Relaxed structures: Sr3Hf on amorphous Al2O3

The learned potential PET-MAD made the oxide and the electrode by melting and quenching. DFT then relaxed the atoms toward forces of 0.1 eV/Å.

A periodic stack of oxide and electrode (Al58Hf6O87Sr19), relaxed in r2SCAN:
170
Lattice="10.5 0 0 0 10.5 0 0 0 26.2959" pbc="T T T"
Al 0.478 0.877 0.221
O 6.507 3.573 0.197
O 2.956 8.19 0.179
O 3.792 4.403 0.293
O 9.31 4.666 0.251
O 4.304 1.435 0.444
Al 6.07 1.879 0.507
O 6.507 6.045 0.459
Al 3.234 6.27 0.491
Al 3.704 10.036 0.475
Al 3.164 2.774 0.701
O 1.814 10.225 0.763
O 1.428 6.389 0.855
Al 7.636 4.805 1.065
Al 1.444 8.369 1.131
Al 5.949 7.644 1.163
Al 10.387 5.628 1.327
O 10.08 8.256 1.305
O 5.269 9.493 1.372
O 10.288 1.499 1.728
O 4.395 6.814 1.816
O 8.846 6.217 2.113
O 6.433 1.476 2.2
O 2.523 2.788 2.384
O 8.364 9.925 2.528
Al 0.728 2.735 2.601
O 0.471 4.492 2.571
Al 8.719 8.113 2.62
Al 6.543 10.171 2.606
O 7.539 4.188 2.734
O 6.851 7.912 2.669
O 2.18 8.242 2.821
Al 9.482 0.693 3.237
Al 3.502 7.031 3.307
Al 6.81 2.762 3.522
O 2.856 5.404 3.588
Al 3.26 3.675 3.784
Al 8.293 5.565 3.767
O 0.22 1.887 4.04
O 8.15 1.624 4.078
O 4.876 2.95 4.069
Al 1.045 5.26 4.194
O 8.855 7.426 4.259
Al 1.353 8.742 4.284
O 6.149 9.756 4.294
O 10.408 9.802 4.264
Al 6.271 7.847 4.447
O 6.71 6.063 4.638
O 9.788 5.04 4.739
O 4.441 7.658 4.697
O 1.192 7 4.888
O 1.784 3.717 5.021
O 7.283 3.588 5.302
O 2.44 9.477 5.49
Al 0.656 2.401 5.623
Al 8.013 2.022 5.833
Al 4.878 2.499 5.829
Al 8.62 7.433 5.996
Al 10.008 10.048 6.015
Al 6.525 10.1 6.014
Al 6.521 5.009 6.113
O 7.149 8.348 6.114
O 6.244 1.403 6.24
Al 3.778 8.477 6.211
O 8.441 0.276 6.364
O 3.413 1.704 6.391
O 0.688 0.826 6.513
O 9.636 2.945 6.501
O 5.015 4.12 6.542
Al 9.581 4.737 6.477
O 10.1 8.331 6.622
Al 1.031 7.151 6.676
O 8.212 5.839 6.789
Al 2.403 0.299 6.904
O 5.065 9.454 6.976
O 2.713 7.386 7.202
O 0.424 5.603 7.29
Sr 3.298 5.015 7.864
Sr 4.766 1.104 8.707
Sr 6.564 8.158 8.843
Sr 9.702 1.396 8.919
Sr 2.626 8.593 9.665
Sr 10.047 5.84 9.8
Sr 6.654 3.908 10.977
Hf 9.658 9.506 11.475
Hf 7.139 0.468 11.626
Hf 1.589 0.727 11.613
Sr 2.666 4.085 11.927
Hf 4.315 0.453 12.174
Hf 9.558 1.827 12.308
Sr 6.072 7.758 12.895
Sr 1.958 8.241 13.431
Sr 9.586 5.335 13.837
Sr 6.241 2.405 14.589
Sr 1.935 1.839 14.893
Sr 8.819 9.861 14.891
Sr 4.235 9.609 16.663
Sr 2.509 5.493 16.971
Sr 6.941 6.342 17.016
Sr 9.335 3.063 17.21
Hf 5.54 3.102 18.146
O 0.428 2.221 18.806
Sr 7.147 10.405 18.864
O 4.131 8.816 19.095
O 7.096 7.468 19.226
Al 3.278 3.714 19.52
O 9.334 10.033 19.533
Al 0.147 0.669 19.574
O 5.889 1.926 19.612
O 1.763 4.76 19.568
O 1.215 9.748 19.726
Al 5.505 7.953 19.859
O 10.034 7.021 20.053
Al 2.713 9.008 20.125
Al 5.849 4.969 20.217
Al 0.809 3.096 20.341
Al 8.227 6.898 20.511
Al 10.101 8.797 20.558
Al 0.939 6.026 20.678
O 4.961 6.514 20.697
O 2.527 2.58 20.831
O 2.303 7.362 20.755
O 10.364 1.641 21.145
O 5.937 9.173 21.051
O 7.508 0.654 21.161
O 0.004 4.398 21.217
O 7.421 5.545 21.338
Al 6.232 2.009 21.365
O 8.505 8.345 21.505
O 5.514 3.773 21.677
O 3.088 10.028 21.66
Al 3.643 6.811 21.831
Al 8.84 1.487 21.984
Al 7.515 9.64 22.137
O 4.934 1.064 22.216
Al 3.234 1.619 22.167
O 0.324 9.124 22.191
O 7.68 2.78 22.305
Al 4.884 9.68 22.392
O 0.526 6.418 22.536
O 3.221 5.362 22.575
Al 7.237 4.444 22.767
Al 1.736 9.899 22.845
Al 10.352 4.869 22.866
Al 4.412 4.239 23.02
O 4.181 8.072 22.958
O 8.726 0.28 23.279
O 1.822 1.082 23.299
Al 0.327 7.853 23.501
O 6.384 9.54 23.481
O 3.432 2.883 23.55
O 8.791 4.667 23.715
O 5.857 4.651 24.014
O 0.664 3.902 24.117
O 1.895 8.602 24.055
Al 1.848 2.592 24.28
Al 3.556 8.071 24.685
O 9.738 7.619 24.783
Al 8.618 0.784 24.942
Al 9.601 3.812 25.063
O 4.446 9.633 25.146
Al 6.23 9.681 25.217
O 9.613 2.125 25.337
O 4.25 6.486 25.304
O 6.944 0.793 25.636
Al 5.411 5.01 25.74
O 9.714 10.226 25.847
O 1.743 2.223 26.015
Al 9.118 8.567 26.055
O 7.281 8.569 26.183

A periodic stack of oxide and electrode (Al58Hf6O87Sr19), relaxed in r2SCAN:
170
Lattice="10.5 0 0 0 10.5 0 0 0 26.2438" pbc="T T T"
O 4.018 5.202 0.037
O 10.252 7.25 0.044
Al 5.848 8.484 0.126
O 6.901 4.076 0.237
Al 5.217 3.951 0.404
O 0.519 1.461 0.64
O 7.561 8.11 0.576
Al 0.698 3.232 0.672
Al 5.584 1.101 0.84
Al 2.441 5.207 0.889
O 4.513 8.018 1.139
O 0.515 9.408 1.124
O 7.272 1.553 1.427
Al 7.927 3.278 1.361
O 9.695 3.756 1.468
O 2.268 3.534 1.577
Al 0.348 7.705 1.797
O 1.656 6.41 1.894
Al 0.678 0.348 2.149
O 4.37 1.238 2.155
O 4.953 3.891 2.218
Al 7.684 7.533 2.229
O 9.244 6.755 2.377
Al 7.862 0.262 2.584
Al 3.533 2.81 2.619
O 6.221 6.656 2.685
Al 9.45 5.021 2.783
Al 4.612 7.56 2.799
O 7.764 4.326 2.867
O 9.594 0.496 2.966
Al 6.104 4.931 3.143
O 2.072 0.528 3.183
O 7.531 9.017 3.177
Al 3.774 0.183 3.497
O 3.701 6.253 3.56
Al 1.825 6.377 3.742
O 0.84 7.972 3.665
O 0.33 5.155 3.871
O 4.322 8.994 3.919
O 7.397 1.014 4.087
O 2.942 3.077 4.268
Al 9.095 0.835 4.759
O 4.698 1.085 4.753
O 5.81 4.969 4.846
Al 7.603 8.703 5.016
O 10.35 2.009 5.104
Al 1.452 2.701 5.256
Al 0.185 8.498 5.267
O 9.175 9.528 5.288
Al 4.034 5.666 5.4
O 2.2 6.011 5.459
Al 6.432 1.036 5.617
O 7.488 7.09 5.583
Al 4.041 2.46 5.741
O 8.867 4.55 5.747
Al 0.081 5.392 5.653
Al 4.685 8.893 5.757
Al 7.272 5.371 5.877
O 6.333 9.66 5.851
O 10.432 7.042 6.215
O 8.203 1.417 6.31
O 4.548 7.193 6.259
O 2.485 1.743 6.374
O 0.773 3.927 6.367
O 1.092 9.519 6.376
O 4 4.157 6.509
Al 9.445 2.941 6.569
O 5.525 2.133 6.803
O 3.731 9.733 6.955
Al 2.194 0.14 7.226
O 6.662 4.895 7.469
Sr 2.212 7.46 7.486
Al 5.252 3.804 7.855
Sr 9.455 10.328 7.882
Sr 6.204 7.061 8.443
Sr 1.827 3.383 8.502
Sr 4.9 0.62 8.911
Sr 7.99 3.526 9.578
Sr 1.414 0.486 11.034
Hf 4.72 3.886 10.956
Sr 10.247 6.657 11.126
Sr 3.655 7.211 11.721
Sr 7.761 10.145 11.833
Hf 2.023 3.952 12.021
Hf 9.936 3.087 12.599
Sr 4.528 1.123 13.31
Sr 7.126 5.75 13.536
Hf 0.61 5.216 14.211
Hf 3.636 4.434 14.306
Hf 1.514 2.479 14.507
Sr 0.158 9.385 14.592
Sr 8.186 2.346 15.495
Sr 3.717 7.901 15.54
Sr 4.092 1.535 17.167
Sr 7.415 8.956 17.605
Sr 0.36 4.626 17.741
Sr 5.243 5.424 18.341
O 4.098 7.615 19.142
O 1.268 7.834 19.131
O 5.614 10.272 19.062
O 9.245 3.219 19.159
O 2.402 5.109 19.21
O 6.295 2.817 19.33
Al 2.578 6.819 19.585
Al 8.963 6.734 19.687
O 2.783 10.248 19.657
Al 6.513 1.077 19.846
O 1.242 2.427 19.763
Al 7.765 3.809 19.808
Al 4.343 9.253 19.788
O 0 0.093 19.916
O 7.468 5.591 19.898
O 8.408 8.463 19.874
Al 1.227 9.334 19.926
O 8.206 0.869 20.13
Al 9.988 1.896 20.083
O 3.642 2.57 20.26
Al 2.296 3.788 20.318
Al 2.433 1.263 20.489
Al 8.989 9.882 20.668
O 5.112 4.872 20.757
Al 5.235 3.136 20.938
O 9.805 6.457 21.325
O 5.731 1.368 21.393
O 2.482 6.789 21.396
O 4.364 9.042 21.527
O 7.379 3.606 21.571
Al 6.604 5.564 21.586
O 0.932 8.885 21.659
O 10.015 2.374 21.851
Al 0.806 7.136 21.961
O 1.795 0.907 22.09
O 2.008 3.814 22.066
O 5.627 6.96 22.265
Al 3.894 7.25 22.362
O 9.246 10.055 22.428
Al 8.605 2.994 22.755
O 4.911 3.298 22.847
Al 0.543 10.216 22.861
Al 1.087 2.37 22.961
Al 9.066 5.961 23.038
Al 5.851 1.833 23.084
Al 4.935 9.635 23.074
Al 3.348 4.045 23.244
O 6.677 9.304 23.41
O 7.566 1.627 23.543
O 0.41 6.473 23.543
Al 6.805 7.374 23.547
O 9.242 4.312 23.638
O 3.637 5.761 23.587
O 4.655 0.728 23.766
O 3.744 8.47 23.829
Al 8.12 10.392 23.764
O 0.271 1.189 24.078
O 2.549 2.744 24.229
O 8.461 7.354 24.191
O 0.891 9.262 24.361
Al 3.519 1.442 24.973
O 5.699 7.267 25.036
Al 2.474 8.937 25.018
Al 4.054 6.573 25.115
Al 0.812 6.355 25.215
O 9.034 9.964 25.26
Al 0.359 0.138 25.575
O 2.622 0.088 25.611
O 2.401 7.205 25.565
Al 8.925 8.21 25.653
O 4.73 2.326 26.026
O 1.143 4.755 25.956
O 5.772 10.182 26.169

A periodic stack of oxide and electrode (Al58Hf6O87Sr19), relaxed in r2SCAN:
170
Lattice="10.5 0 0 0 10.5 0 0 0 26.3177" pbc="T T T"
O 4.24 3.067 0.072
O 7.629 9.938 0.062
Al 3.387 1.506 0.2
Al 9.052 5.625 0.443
O 5.323 7.768 0.404
Al 1.928 5.886 0.542
O 4.629 0.099 0.554
O 8.491 3.877 0.64
Al 5.81 3.469 0.729
Al 3.857 8.874 0.722
O 0.915 9.904 0.767
Al 9.514 9.862 0.752
Al 6.35 0.24 0.928
O 6.745 1.979 0.928
O 9.53 1.099 1.012
O 0.222 5.476 0.96
O 7.882 6.653 1.079
O 2.444 7.439 1.217
Al 0.906 1.161 1.456
Al 6.255 6.666 1.542
Al 8.493 2.369 1.651
O 5.428 5.026 1.666
O 2.761 1.576 2.023
O 2.36 4.844 2.031
O 9.212 8.972 2.227
O 0.215 2.746 2.418
Al 0.641 4.463 2.434
O 3.67 9.199 2.501
O 6.514 9.943 2.575
Al 3.96 5.037 2.746
Al 2.649 7.817 2.927
O 7.838 2.354 3.236
O 6.518 7.352 3.198
Al 7.728 8.684 3.169
O 0.495 0.325 3.332
O 3.933 6.667 3.423
Al 3.432 2.232 3.531
Al 4.938 9.943 3.466
Al 10.339 9.201 3.601
O 4.873 1.174 3.893
O 4.224 3.809 3.938
O 10.406 4.992 3.868
Al 0.422 1.935 4.03
O 1.256 8.137 3.995
Al 6.626 1.771 4.29
O 1.986 2.667 4.526
Al 5.273 7.212 4.494
O 8.857 8.639 4.57
O 4.952 8.888 4.861
O 7.235 0.429 5.263
O 9.876 1.863 5.397
Al 10.016 5.13 5.513
O 2.205 5.916 5.495
O 6.308 2.955 5.554
O 5.542 5.915 5.63
Al 2.216 4.167 5.661
Al 1.335 7.399 5.71
Al 5.075 4.185 5.953
Al 8.743 0.667 6.07
O 10.17 6.826 6.125
O 8.647 4.543 6.382
Al 8.807 8.123 6.413
O 0.646 4.02 6.513
O 3.562 3.686 6.645
O 9.639 9.777 6.681
Al 7.458 3.401 6.846
O 1.709 8.618 6.926
Sr 5.572 10.111 6.877
Al 10.253 2.541 7.097
Al 6.467 6.353 7.236
O 8.407 1.946 7.364
O 6.157 4.412 7.545
O 0.795 1.187 7.593
Al 0.642 9.876 7.785
Sr 9.769 5.603 8.575
Sr 2.507 2.553 8.677
Sr 3.091 7.625 8.798
Hf 7.327 8.217 9.009
O 6.883 10.105 9.009
Sr 8.823 1.12 9.812
Sr 5.966 4.812 9.976
Sr 5.179 0.011 10.783
Sr 10.482 8.288 11.186
Hf 0.424 3.534 11.799
Hf 1.617 0.861 11.891
Hf 3.414 2.951 12.059
Sr 6.99 7.532 12.857
Sr 2.913 6.139 13.272
Sr 6.721 3.017 13.44
Hf 9.848 1.357 13.508
Hf 1.726 2.598 14.236
Sr 3.825 10.339 14.605
Sr 10.352 8.976 14.949
Sr 9.784 4.759 15.233
Sr 4.253 3.71 16.549
Sr 6.79 6.705 16.902
Sr 7.602 0.601 17.059
Sr 2.016 6.893 17.585
Sr 0.97 1.383 17.674
O 9.124 6.058 17.938
Al 9.309 7.887 18.147
O 10.062 3.023 18.742
O 0.401 8.336 18.834
O 4.096 4.109 19.024
Al 9.832 4.798 18.974
Al 4.635 5.825 19.172
O 0.923 5.437 19.333
O 8.421 0.875 19.546
O 2.416 1.46 19.63
O 8.167 8.282 19.596
Al 3.243 2.986 20.018
O 6.251 6.106 19.966
Al 9.001 2.484 20.052
O 8.519 4.259 20.172
O 3.428 6.516 20.427
Al 0.907 8.63 20.449
Al 8.568 9.848 20.405
O 2.574 9.288 20.535
Al 3.291 0.474 20.814
Al 1.88 5.676 20.762
Al 6.914 7.692 20.845
Al 7.175 5.004 21.044
O 4.291 2.055 21.108
O 2.262 3.942 21.156
O 5.33 8.373 21.315
O 10.2 9.701 21.252
O 1.053 7.157 21.441
Al 3.615 8.046 21.392
O 7.41 9.467 21.665
O 9.256 2.203 21.841
O 6.485 3.792 22.024
O 7.625 6.456 22.002
O 4.056 10.378 22.3
Al 5.312 2.614 22.427
Al 5.823 9.872 22.418
O 6.365 1.189 22.852
Al 2.464 3.836 22.899
O 10.001 5.168 22.876
Al 9.976 3.413 23.019
O 2.18 5.572 23.042
Al 10.115 9.535 23.026
Al 8.093 1.46 23.073
Al 0.628 6.586 23.132
O 3.145 8.089 23.102
O 9.766 7.8 23.239
O 1.126 2.757 23.489
O 4.091 3.506 23.516
Al 8.506 6.547 23.531
O 8.726 10.417 23.729
Al 3.624 9.722 23.976
O 0.969 10.142 24.043
O 5.401 9.246 24.114
O 8.674 2.787 24.155
Al 2.991 6.697 24.268
O 4.781 6.273 24.382
Al 1.567 1.306 24.532
O 7.407 7.683 24.464
O 3.274 0.886 24.676
O 1.265 7.157 24.826
Al 5.708 7.668 24.904
Al 8.208 9.164 24.94
Al 4.461 4.466 25.025
O 8.696 5.486 25.001
Al 7.933 3.92 25.241
O 6.227 4.155 25.433
O 2.997 8.888 25.493
O 2.936 5.302 25.571
Al 1.114 8.876 25.567
O 9.765 8.789 25.665
O 1.549 1.832 26.198
